Relaxed structures: amorphous SiO2/HfO2 with an oxide layer of 50% Ho and 50% Mo

Each slab has the added oxide between SiO2 below and HfO2 above. Learned potentials melted, quenched and relaxed it. DFT then relaxed only its middle, for up to 12 steps.

A slab (Hf24Ho4Mo4O114Si24), relaxed in r2SCAN:
170
Lattice="10.5 0 0 0 10.5 0 0 0 30" pbc="T T F"
O 8.393 4.509 5.109
O 8.244 7.063 5.099
O 7.973 9.884 5.184
O 0.347 5.81 5.321
O 7.394 2.097 5.452
O 5.726 4.216 5.584
O 3.001 4.612 5.613
Si 9.213 5.822 5.636
O 9.852 1.128 5.787
Si 7.237 3.66 5.888
Si 8.273 8.459 5.941
Si 8.248 0.815 5.96
O 0.649 3.451 6.031
Si 1.443 4.853 6.124
O 4.195 2.248 6.221
Si 4.308 3.884 6.308
O 9.821 8.393 6.377
Si 0.405 1.994 6.668
O 1.873 1.411 6.918
O 1.326 9.439 7.187
Si 3.43 1.327 7.308
O 9.158 5.789 7.263
O 7.431 8.527 7.356
O 3.8 10.243 7.413
O 7.784 0.582 7.514
O 7.485 3.846 7.501
O 1.698 5.361 7.654
Si 0.031 8.687 7.78
O 4.382 4.26 7.911
O 3.086 7.684 7.975
Si 2.68 9.255 8.035
O 10.147 2.132 8.063
Si 8.338 4.94 8.359
Si 7.905 9.722 8.395
Si 1.965 6.646 8.593
O 0.535 7.417 8.65
O 9.495 9.501 8.724
O 3.798 1.893 8.78
Si 4.402 3.342 9.239
O 7.307 5.804 9.265
O 9.285 4.147 9.401
Si 9.75 2.61 9.56
O 2.498 9.612 9.642
O 7.193 9.949 9.819
O 5.877 3.642 9.856
O 2.352 6.208 10.055
O 8.57 1.695 10.233
O 3.423 3.765 10.422
Si 6.293 5.163 10.371
O 4.982 6.14 10.5
O 0.523 2.582 10.569
Si 7.912 0.398 10.95
Si 3.517 6.417 11.15
Si 2.646 9.356 11.239
O 3.383 7.968 11.607
O 9.049 10.053 11.712
O 6.969 5.016 11.809
O 1.191 9.45 11.931
O 3.702 10.482 11.902
O 6.665 0.773 11.98
Si 3.531 3.816 12.045
Si 0.918 2.523 12.134
O 3.154 5.379 12.336
O 2.522 2.598 12.418
Si 10.384 10.134 12.644
O 4.967 3.53 12.697
O 0.261 1.203 12.787
Mo 5.211 0.138 12.968
O 0.423 3.793 13.01
Si 6.224 4.546 13.21
O 5.52 9.033 13.401
O 7.228 3.598 13.999
O 5.66 5.827 13.968
O 10.045 9.473 14.066
O 4.83 0.909 14.472
Si 1.006 3.843 14.534
O 7.782 0.35 14.771
O 2.225 4.732 14.944
O 1.508 2.334 15.014
O 7.642 8.2 15.107
O 10.086 4.044 15.344
Ho 5.395 7.439 15.327
Ho 8.018 2.451 15.478
Mo 8.685 9.488 15.521
O 3.252 7.396 15.721
O 2.567 0.117 16.048
O 9.938 1.05 16.101
Mo 1.163 1.275 16.474
O 8.647 6.336 16.553
O 10.128 8.801 16.554
O 6.194 2.114 16.7
Ho 3.111 5.477 16.734
Hf 4.738 0.685 16.831
Ho 1.809 8.51 16.752
O 5.441 9.408 16.791
Mo 9.656 5.053 16.887
O 5.256 6.012 16.896
O 0.821 6.036 16.978
O 8.268 3.769 17.204
O 8.049 9.872 17.362
O 1.28 2.426 17.789
O 0.927 10.428 18.009
O 3.501 0.954 18.382
Hf 6.682 2.78 18.637
O 5.035 4.056 18.567
O 7.375 7.281 18.627
O 2.383 7.613 18.611
Hf 9.663 9.512 18.629
O 10.172 4.665 18.654
O 5.93 0.716 18.761
Hf 5.868 5.977 18.783
Hf 6.459 9.198 18.805
O 2.537 4.831 18.914
O 4.94 7.885 18.905
O 10.146 7.662 19.028
Hf 1.076 6.162 19.305
O 8.334 2.108 19.419
O 7.48 4.765 19.581
Hf 1.499 1.078 19.681
O 8.148 9.166 19.978
Hf 9.248 3.66 20.204
Hf 3.846 4.064 20.248
Hf 4.436 0.798 20.255
Hf 8.568 7.055 20.271
Hf 3.547 8.06 20.362
O 2.761 9.975 20.379
O 0.093 10.219 20.393
O 2.913 2.268 20.489
O 4.777 5.973 20.543
O 5.45 2.599 20.587
O 0.343 2.481 20.676
O 10.072 5.703 20.817
O 5.324 9.508 20.796
O 1.973 6.761 21.028
O 7.289 6.886 21.776
O 9.611 7.923 21.959
O 9.058 3.742 22.183
O 3.984 4.29 22.307
O 6.615 0.909 22.416
O 9.322 1.013 22.445
O 6.513 4.356 22.426
O 4.052 7.76 22.431
Hf 10.409 9.82 22.381
O 4.002 0.911 22.467
Hf 0.561 6.379 22.633
O 1.23 4.383 22.65
Hf 5.492 2.637 22.803
Hf 5.598 6.17 22.833
Hf 0.16 2.581 22.91
O 1.302 0.724 22.974
Hf 5.399 9.849 23.146
O 1.324 8.328 23.18
Hf 8.173 7.592 23.504
O 6.197 8.118 23.635
Hf 8.084 4.284 23.828
O 9.477 6.016 23.84
O 8.912 9.491 23.943
Hf 7.952 0.97 23.981
Hf 2.778 4.386 23.952
Hf 2.877 1.106 24.114
Hf 3.018 7.732 24.09
O 4.125 2.707 24.343
O 6.846 2.722 24.311
O 7.047 5.957 24.33
O 4.203 5.998 24.352
O 1.748 6.141 24.394
O 9.321 2.64 24.462
O 1.647 2.716 24.515
O 3.579 9.687 24.538
O 6.336 0.027 24.721

A slab (Hf24Ho4Mo4O114Si24), relaxed in r2SCAN:
170
Lattice="10.5 0 0 0 10.5 0 0 0 30" pbc="T T F"
O 4.413 2.258 5.265
O 3.94 5.146 5.315
O 2.058 3.404 5.454
O 4.41 7.723 5.569
O 2.868 0.084 5.725
O 1.858 6.798 5.724
O 5.436 10.142 5.656
Si 3.628 3.621 5.799
O 9.622 7.086 5.773
O 7.02 7.79 5.931
Si 4.308 0.776 6.013
O 0.536 1.276 5.962
Si 3.434 6.524 6.051
O 0.703 9.109 6.143
Si 5.616 8.594 6.22
O 10.113 3.799 6.294
Si 0.883 2.815 6.383
O 7.891 5.193 6.403
Si 0.564 7.515 6.401
Si 8.194 6.815 6.524
Si 1.424 10.497 6.462
O 8.135 2.381 7.115
Si 8.693 3.921 7.068
O 3.928 3.719 7.387
O 4.317 1.161 7.605
O 3.536 6.479 7.661
O 5.439 8.671 7.837
O 1.507 2.741 7.899
O 0.491 7.145 7.997
O 1.609 0.13 8.084
O 6.822 0.281 8.133
O 8.406 7.182 8.105
Si 4.563 2.6 8.342
Si 7.302 1.797 8.399
O 6.127 2.892 8.44
O 8.848 4.271 8.628
Si 1.221 1.483 8.886
Si 9.74 7.282 9.043
Si 6.03 9.64 8.987
O 10.183 0.977 9.13
Si 3.537 6.528 9.278
O 9.698 8.78 9.704
O 5.1 6.711 9.784
O 2.536 7.702 9.784
O 7.827 1.856 9.896
O 4.137 2.558 9.861
O 4.754 10.085 9.909
Si 8.698 4.717 10.142
O 3.056 5.171 10.057
O 9.66 6.102 10.243
O 7.064 9.082 10.154
Si 10.225 10.245 10.239
O 1.747 1.927 10.334
O 7.185 5.11 10.513
O 1.271 9.933 10.617
Si 5.952 6.05 11.011
Si 3.164 2.154 11.059
O 9.327 3.553 11.104
Si 1.953 8.522 11.082
Si 8.605 1.999 11.288
O 9.477 0.594 11.418
Si 4.38 10.015 11.503
Si 3.325 4.926 11.677
Si 6.934 8.787 11.768
O 3.724 0.922 11.9
O 4.913 5.223 11.921
O 6.633 7.209 11.908
O 0.784 7.853 11.92
O 3.317 8.873 11.89
O 3.091 3.366 12.093
O 5.732 9.712 12.329
O 7.659 2.092 12.545
O 2.285 5.715 12.544
Ho 0.228 6.028 12.642
O 8.177 9.077 12.796
O 8.944 6.64 13.925
O 9.7 4.087 13.975
O 9.588 0.669 14.139
Ho 8.061 2.549 14.549
Mo 8.62 9.802 14.485
O 7.106 4.695 14.644
O 1.626 3.134 14.705
O 3.976 1.245 14.816
O 0.947 5.813 14.862
O 7.287 0.126 15.301
Mo 3.321 2.716 15.324
O 4.508 4.064 15.305
Mo 7.922 6.126 15.258
Mo 0.297 4.297 15.384
O 7.001 7.655 15.461
O 9.574 8.918 15.693
O 9.654 2.704 16.111
O 6.664 2.45 16.192
O 9.312 5.575 16.409
Hf 5.684 4.048 17.013
O 3.055 2.63 17.05
O 6.75 5.673 17.116
O 0.759 4.24 17.257
Hf 6.681 0.874 17.497
Ho 6.48 7.924 17.641
O 7.866 9.687 17.694
Hf 9.805 9.143 17.911
O 0.226 0.397 17.957
Hf 10.13 2.368 18.01
O 5.219 10.004 18.112
O 4.282 4.955 18.168
O 0.559 7.552 18.182
O 5.405 2.311 18.318
O 8.195 1.753 18.507
Hf 9.952 5.803 18.534
O 8.456 7.305 18.531
Hf 2.467 4.046 18.703
O 1.391 2.436 19.088
O 4.867 7.472 19.05
O 9.307 3.968 19.16
O 1.349 5.517 19.334
O 2.496 9.076 19.835
Hf 4.621 9.309 19.873
O 9.947 9.206 19.963
Ho 1.25 0.481 20.06
Hf 4.97 5.685 20.122
O 6.361 3.965 20.189
Hf 1.439 7.413 20.2
O 6.604 9.148 20.243
Hf 4.934 2.398 20.294
O 3.617 3.923 20.336
Hf 8.162 2.7 20.368
Hf 8.219 8.074 20.446
O 3.518 0.901 20.602
O 9.98 6.612 20.649
O 9.874 1.513 20.724
O 6.638 1.382 20.795
O 3.187 6.539 20.83
O 6.718 6.53 20.807
O 1.367 2.574 22.418
O 4.868 2.572 22.416
O 8.369 2.571 22.416
O 1.367 7.824 22.426
O 4.867 7.822 22.421
O 8.372 7.821 22.424
O 1.37 0.047 22.615
O 4.87 0.046 22.613
O 8.374 0.045 22.616
O 1.37 5.298 22.618
O 4.868 5.298 22.617
O 8.371 5.296 22.616
Hf 3.12 1.161 22.901
Hf 6.622 1.159 22.9
Hf 10.121 1.161 22.903
Hf 3.119 6.413 22.909
Hf 6.621 6.41 22.907
Hf 10.12 6.412 22.91
Hf 1.369 3.825 24.004
Hf 4.869 3.822 24.002
Hf 8.37 3.822 24.002
Hf 1.37 9.077 24.008
Hf 4.87 9.075 24.005
Hf 8.372 9.075 24.007
O 3.122 2.53 24.372
O 6.62 2.53 24.37
O 10.117 2.529 24.375
O 3.118 4.971 24.432
O 6.62 4.971 24.43
O 10.12 4.97 24.432
O 3.125 7.781 24.381
O 6.617 7.782 24.375
O 10.118 7.779 24.384
O 3.119 10.223 24.428
O 6.622 10.223 24.427
O 10.122 10.221 24.431

A slab (Hf24Ho4Mo4O114Si24), relaxed in r2SCAN:
170
Lattice="10.5 0 0 0 10.5 0 0 0 30" pbc="T T F"
O 0.461 9.756 5.161
O 0.655 1.933 5.266
O 9.621 7.134 5.356
O 3.019 0.403 5.594
O 9.746 4.379 5.66
Si 1.363 0.512 5.77
O 8.379 9.39 5.844
Si 9.87 8.713 5.854
Si 10.28 2.947 6.251
Si 9.252 5.818 6.304
O 5.738 10.232 6.273
O 7.651 5.815 6.709
O 3.642 8.702 6.712
Si 4.124 10.233 6.651
O 8.962 2.128 6.789
O 4.944 6.432 6.787
Si 7.14 9.61 6.901
O 2.16 6.698 7.25
O 0.056 8.493 7.307
O 1.25 0.537 7.387
Si 3.674 7.267 7.422
Si 6.43 6.566 7.502
O 0.745 3.134 7.566
O 6.796 8.162 7.565
O 10.139 5.967 7.66
Si 0.728 7.141 7.903
O 7.773 0.113 8.015
O 4.055 0.388 8.145
Si 8.644 1.46 8.241
Si 0.999 1.764 8.423
O 6.143 5.999 9.023
O 3.961 7.389 9.017
O 10.048 1.342 9.112
O 7.694 2.322 9.263
Si 3.157 0.359 9.494
O 2.199 1.71 9.481
O 0.985 7.283 9.48
O 2.127 9.622 9.585
Si 4.931 6.512 9.961
O 5.346 2.995 10.354
O 4.071 5.281 10.464
Si 1.502 8.434 10.497
Si 6.819 2.351 10.63
O 4.198 0.287 10.661
O 0.051 9.075 11.059
O 6.609 0.885 11.303
Si 4.405 3.938 11.299
O 5.491 7.314 11.279
O 2.968 3.392 11.653
O 2.467 7.938 11.655
O 7.554 3.207 11.805
O 8.025 8.238 11.757
Si 5.176 0.391 11.939
O 7.468 5.755 12.025
Ho 0.014 0.874 12.083
O 0.461 2.892 12.092
Si 9.593 8.338 12.193
Si 6.858 7.233 12.265
O 10.177 6.877 12.488
O 1.964 0.426 12.596
O 5.303 4.366 12.59
Si 6.925 4.397 12.711
O 5.249 9.522 12.71
Si 1.768 3.516 12.751
O 4.484 1.486 12.928
O 1.605 5.093 13.149
Ho 4.002 7.922 13.092
O 9.668 9.503 13.307
Si 3.009 1.148 13.6
Si 0.368 5.996 13.695
O 6.274 7.325 13.766
O 9.384 1.402 14.001
O 2.342 2.593 14.009
O 9.794 4.864 14.186
O 7.271 4.391 14.287
O 3.326 0.057 14.778
O 3.497 6.456 14.774
O 0.648 7.011 14.872
O 7.476 9.719 14.853
Mo 9.08 10.478 14.979
Si 8.539 4.893 15.168
O 10.49 9.791 15.748
Ho 6.857 7.876 15.911
O 8.395 6.276 15.989
O 6.15 2.502 16.263
O 8.706 3.737 16.352
O 4.753 8.188 16.42
Mo 3.424 6.608 16.497
Hf 3.441 9.876 16.602
O 8.53 1.009 16.653
Ho 0.024 7.763 16.752
O 2.288 8.178 16.769
Mo 7.551 2.542 17.15
O 1.989 5.628 17.063
O 4.875 5.634 17.066
O 8.474 8.779 17.225
O 2.059 0.478 17.369
O 5.084 0.291 17.603
O 7.121 3.941 18.541
Hf 8.722 10.182 18.613
O 0.126 9.177 18.685
O 7.374 1.481 18.755
O 10.335 6.591 18.794
O 3.363 4.117 18.931
O 10.351 4.074 18.896
O 3.447 6.634 18.933
O 3.53 9.315 18.914
O 10.279 1.179 19.002
O 6.926 6.521 18.983
Hf 1.61 5.205 19.13
Hf 5.101 5.31 19.131
O 6.704 9.527 19.087
Hf 1.551 0.129 19.21
Hf 8.692 5.295 19.257
Mo 5.013 10.423 19.354
O 3.504 1.186 19.455
Hf 10.332 2.604 20.448
Hf 10.455 7.937 20.397
O 8.714 9.019 20.377
Hf 7.049 2.6 20.466
Hf 3.339 2.835 20.509
O 5.273 3.72 20.498
Hf 3.35 7.886 20.481
Hf 6.919 7.938 20.452
O 1.589 3.832 20.679
O 8.603 3.906 20.703
O 1.673 9.06 20.677
O 5.541 1.082 20.797
O 1.627 6.499 20.817
O 5.083 9.015 20.762
O 1.551 1.36 20.922
O 5.141 6.486 20.881
O 8.707 6.545 20.889
O 8.647 1.361 21.003
O 3.417 2.42 22.571
O 6.918 2.421 22.572
O 10.42 2.419 22.574
O 3.42 7.67 22.569
O 6.922 7.672 22.568
O 10.422 7.672 22.567
O 3.42 5.144 22.767
O 6.917 5.143 22.766
O 10.416 5.144 22.768
O 3.419 10.393 22.764
O 6.921 10.395 22.766
O 10.419 10.392 22.767
Hf 1.669 1.007 23.055
Hf 5.17 1.008 23.053
Hf 8.671 1.009 23.057
Hf 1.668 6.257 23.052
Hf 5.169 6.259 23.053
Hf 8.667 6.257 23.054
Hf 3.418 3.671 24.156
Hf 6.916 3.671 24.156
Hf 10.418 3.671 24.158
Hf 3.419 8.921 24.154
Hf 6.92 8.922 24.154
Hf 10.419 8.919 24.155
O 1.669 2.376 24.528
O 5.168 2.375 24.526
O 8.67 2.377 24.529
O 1.668 7.626 24.523
O 5.171 7.627 24.524
O 8.669 7.626 24.525
O 1.668 4.817 24.579
O 5.168 4.817 24.58
O 8.665 4.817 24.582
O 1.67 10.067 24.581
O 5.168 10.067 24.578
O 8.668 10.068 24.583

A slab (Hf24Ho4Mo4O114Si24), relaxed in r2SCAN:
170
Lattice="10.5 0 0 0 10.5 0 0 0 30" pbc="T T F"
O 3.448 8.718 5.153
O 0.634 7.739 5.308
O 6.03 9.548 5.283
O 8.596 8.468 5.641
O 4.009 0.845 5.749
O 7.993 0.663 5.914
Si 2.166 7.961 5.879
Si 4.506 9.771 5.864
O 9.42 3.087 6.033
O 9.349 5.873 6.125
O 2.666 6.396 6.105
Si 7.485 9.611 6.056
O 3.148 3.468 6.217
Si 9.773 7.464 6.197
O 10.472 0.589 6.299
Si 9.185 1.55 6.593
Si 3.411 1.947 6.812
Si 9.834 4.478 6.838
Si 2.521 4.906 6.813
O 0.948 4.583 6.987
O 1.863 9.152 6.993
Si 1.078 0.036 7.355
O 2.069 1.305 7.47
O 4.611 9.432 7.462
O 7.209 9.273 7.619
O 10.144 7.732 7.774
O 4.399 2.02 8.109
O 8.902 1.745 8.193
O 3.348 5.159 8.17
O 9.188 4.302 8.327
Si 5.838 8.989 8.417
O 0.243 10.16 8.695
O 5.655 7.423 8.805
Si 10.217 8.672 9.101
Si 8.778 3.008 9.174
Si 3.989 1.987 9.716
O 7.279 3.278 9.677
Si 3.462 4.859 9.73
O 5.801 9.804 9.826
O 3.1 3.315 9.98
O 8.851 8.963 9.952
O 4.956 5.296 10.149
O 0.705 7.906 10.134
Si 5.799 6.666 10.231
O 3.157 0.707 10.265
O 9.705 2.616 10.448
O 5.238 2.156 10.733
O 2.463 5.702 10.666
O 7.312 6.303 10.684
Si 6.588 2.92 11.101
O 5.242 7.724 11.345
Si 5.716 9.289 11.383
Si 8.787 9.39 11.528
Si 0.883 8.215 11.723
Si 3.026 0.126 11.803
O 9.543 0.315 11.8
Si 9.185 1.871 11.788
O 1.985 9.373 11.809
O 7.58 1.907 11.891
O 9.143 4.871 11.92
O 6.541 4.223 12.046
O 7.236 9.387 11.995
Si 7.616 5.462 12.057
Si 2.179 5.623 12.244
O 4.56 10.093 12.193
O 9.864 8.443 12.32
O 1.21 4.387 12.598
O 1.416 6.987 12.626
O 2.476 1.136 12.893
Si 10.153 4.305 13.05
O 9.927 2.626 13.059
O 3.562 5.523 13.12
O 7.496 6.247 13.413
O 3.967 8.129 14.4
Ho 1.127 1.557 14.487
O 9.937 4.942 14.495
O 4.789 2.985 14.72
Mo 4.039 6.408 14.704
O 10.492 10.073 14.935
O 6.312 10.357 15.238
O 2.132 3.372 15.31
Ho 7.932 5.748 15.405
O 5.569 5.994 15.421
O 8.126 8.176 15.454
Ho 4.291 10.021 15.514
O 2.743 1.003 15.74
O 2.754 6.094 15.819
O 7.464 3.638 15.865
Mo 9.786 8.753 15.86
Mo 3.776 2.726 16.038
O 0.293 7.37 16.002
O 10.198 2.6 16.093
Ho 0.912 4.811 16.39
O 8.009 1.17 16.936
Mo 8.632 2.821 16.903
Hf 7.023 9.76 16.859
O 4.795 1.391 16.985
O 9.354 4.985 17.057
O 4.032 4.045 17.244
O 5.185 8.866 17.176
O 9.181 9.316 17.484
O 0.988 3.923 18.506
O 8.731 3.194 18.716
O 0.953 9.688 18.75
O 3.473 6.613 18.808
O 6.519 10.401 18.761
O 6.042 3.222 18.921
O 5.931 6.535 18.903
O 0.689 6.66 18.866
O 8.659 6.769 18.893
Hf 4.937 1.413 19.008
Hf 9.786 5.054 19.122
Hf 4.633 4.849 19.204
Hf 4.624 8.268 19.167
Hf 10.064 8.323 19.222
O 3.757 10.281 19.311
O 3.467 2.632 19.477
Hf 1.779 3.25 20.296
Hf 2.076 6.598 20.388
Hf 7.257 6.696 20.392
Hf 1.993 10.053 20.35
Hf 7.367 3.135 20.453
O 8.49 8.667 20.455
O 8.474 1.446 20.622
O 3.136 4.868 20.579
O 8.38 4.905 20.602
O 3.158 8.298 20.63
Hf 7.417 10.345 20.567
O 1.116 1.395 20.792
O 5.914 8.402 20.784
O 5.871 1.392 20.887
O 0.564 4.932 20.874
O 5.87 4.926 20.892
O 0.654 8.37 20.926
O 1.801 3.17 22.545
O 7.051 3.16 22.546
O 1.803 6.658 22.54
O 7.052 6.662 22.543
O 1.803 10.161 22.544
O 7.054 10.156 22.545
O 4.526 3.159 22.739
O 9.774 3.164 22.736
O 4.528 6.659 22.736
O 9.777 6.662 22.733
O 4.527 10.158 22.736
O 9.779 10.164 22.739
Hf 0.391 1.415 23.029
Hf 5.642 1.409 23.03
Hf 0.394 4.913 23.026
Hf 5.643 4.91 23.029
Hf 0.394 8.41 23.024
Hf 5.646 8.409 23.029
Hf 3.057 3.161 24.127
Hf 8.308 3.161 24.129
Hf 3.058 6.658 24.125
Hf 8.311 6.66 24.126
Hf 3.059 10.158 24.127
Hf 8.309 10.159 24.128
O 1.765 1.416 24.498
O 7.014 1.41 24.499
O 1.766 4.916 24.502
O 7.017 4.913 24.499
O 1.767 8.41 24.496
O 7.018 8.411 24.503
O 9.459 8.409 24.549
O 4.205 1.407 24.552
O 9.455 1.412 24.554
O 4.208 4.909 24.553
O 9.458 4.911 24.552
O 4.207 8.408 24.553

A slab (Hf24Ho4Mo4O114Si24), relaxed in r2SCAN:
170
Lattice="10.5 0 0 0 10.5 0 0 0 30" pbc="T T F"
O 0.962 0.732 5.404
O 6.463 9.793 5.351
O 8.982 10.395 5.412
O 3.79 0.089 5.633
O 8.366 7.775 5.589
O 9.45 2.54 5.653
O 7.145 3.904 5.732
Si 7.912 9.303 5.93
Si 9.97 1.032 6.012
O 9.337 5.275 5.962
O 4.889 5.607 6.035
O 4.597 8.189 6.079
Si 5.062 9.721 6.189
Si 2.286 0.317 6.268
O 4.737 3.018 6.275
Si 8.681 3.822 6.3
Si 5.747 4.28 6.466
Si 9.066 6.73 6.644
Si 4.341 6.861 6.94
O 0.046 7.358 6.974
O 1.889 9.407 6.98
O 2.49 1.681 7.142
O 2.732 6.909 7.285
Si 3.699 2.698 7.465
Si 1.471 7.931 7.537
O 9.979 0.842 7.628
O 7.829 9.237 7.564
O 5.452 10.163 7.728
O 8.748 3.639 7.919
O 8.011 6.479 7.903
O 3.157 4.156 8.005
O 6.177 4.528 8.017
O 5.326 6.929 8.249
O 0.675 4.201 8.644
Si 6.609 5.971 8.624
Si 6.807 9.943 8.618
O 4.516 2.015 8.683
O 1.425 8.31 9.122
O 7.813 0.587 9.218
Si 9.439 0.816 9.155
Si 9.737 3.715 9.202
Si 2.149 4.232 9.228
O 2.591 0.206 9.77
Si 3.418 1.62 9.925
O 9.733 2.24 9.863
O 6.293 9.072 9.886
O 10.38 10.258 9.937
O 2.327 2.827 9.987
O 2.467 5.569 10.038
Si 1.375 9.624 10.083
O 6.83 5.907 10.209
O 9.382 4.706 10.415
O 4.311 7.394 10.641
Si 5.441 8.469 11.123
Si 3.442 6.147 11.175
O 0.334 6.779 11.262
O 4.057 1.78 11.422
O 1.541 9.088 11.611
Si 9.914 5.527 11.725
O 4.197 4.823 11.751
Si 7.102 6.197 11.79
O 4.772 9.671 11.959
O 6.417 7.623 12.102
O 1.485 1.965 12.315
O 8.606 6.295 12.266
Si 1.196 7.673 12.323
O 2.583 6.719 12.421
O 6.547 5.013 12.711
O 0.106 4.558 12.83
O 7.9 1.653 13.021
Mo 3.045 2.104 13.009
Si 5.076 4.538 13.112
Ho 9.927 2.401 13.578
O 4.998 2.985 13.587
Si 4.545 9.912 13.556
O 3.297 0.514 13.819
O 0.724 7.495 13.82
O 5.793 0.257 14.136
O 0.131 0.486 14.144
O 2.555 3.383 14.191
O 4.449 5.398 14.317
Ho 1.655 5.594 14.327
O 4.181 8.586 14.292
Mo 7.026 1.603 14.602
O 8.109 3.286 14.817
O 8.145 0.618 15.494
O 8.172 6.009 15.697
Ho 4.733 7.147 15.73
Hf 10.175 0.171 15.945
O 10.164 2.312 15.948
O 0.234 5.116 15.909
O 9.279 8.766 15.932
Ho 4.3 3.819 16.108
O 6.062 2.289 16.151
O 2.81 5.91 16.237
Hf 9.115 4.022 16.36
O 6.636 8.388 16.43
O 1.498 9.507 16.517
Mo 8.269 7.484 16.63
O 5.567 5.511 16.806
O 2.299 3.32 17.104
O 4.056 8.375 17.495
Hf 1.47 5.231 17.598
O 9.523 6.961 17.901
Mo 2.337 8.702 17.851
O 7.725 3.839 17.952
O 7.676 0.241 18.141
O 10.459 0.642 18.076
O 5.124 0.418 18.212
O 10.32 3.88 18.177
O 5.036 3.528 18.283
O 1.602 7.197 18.347
Hf 6.506 1.973 18.406
O 7.143 7.218 18.426
Hf 1.095 2.263 18.476
Hf 6.353 9.207 18.546
Hf 6.308 5.295 18.636
O 2.368 9.793 19.227
O 2.194 4.581 19.335
O 2.733 1.928 19.561
Hf 9.154 0.214 19.744
O 7.96 2.092 19.834
Hf 4.017 0.361 19.907
Hf 3.818 3.731 19.919
Hf 9.094 3.901 19.884
Hf 8.968 7.263 19.916
O 7.841 9.08 19.924
O 7.804 5.441 20.05
O 0.006 2.15 20.244
O 5.066 5.347 20.18
O 10.272 9.022 20.239
O 5.172 9.2 20.19
O 5.252 2.001 20.291
O 10.277 5.611 20.307
O 9.233 0.303 21.942
O 9.233 3.799 21.942
O 9.235 7.297 21.94
O 3.98 0.298 21.956
O 3.981 3.787 21.963
O 3.983 7.285 21.956
O 6.504 0.299 22.14
O 6.506 3.797 22.146
O 1.261 7.3 22.147
O 6.507 7.295 22.136
O 1.258 0.299 22.152
O 1.259 3.797 22.155
Hf 0.142 2.05 22.434
Hf 5.386 2.047 22.442
Hf 0.144 5.55 22.43
Hf 5.388 5.545 22.441
Hf 0.145 9.049 22.431
Hf 5.39 9.046 22.433
Hf 2.726 0.295 23.543
Hf 7.974 0.3 23.525
Hf 2.724 3.794 23.547
Hf 7.977 3.8 23.527
Hf 2.725 7.295 23.541
Hf 7.977 7.299 23.522
O 4.017 2.04 23.92
O 9.264 2.053 23.899
O 4.016 5.544 23.915
O 9.265 5.553 23.894
O 4.017 9.041 23.904
O 9.264 9.05 23.892
O 1.573 2.047 23.971
O 6.825 2.049 23.961
O 1.573 5.55 23.967
O 6.826 5.553 23.961
O 1.574 9.047 23.968
O 6.826 9.049 23.955
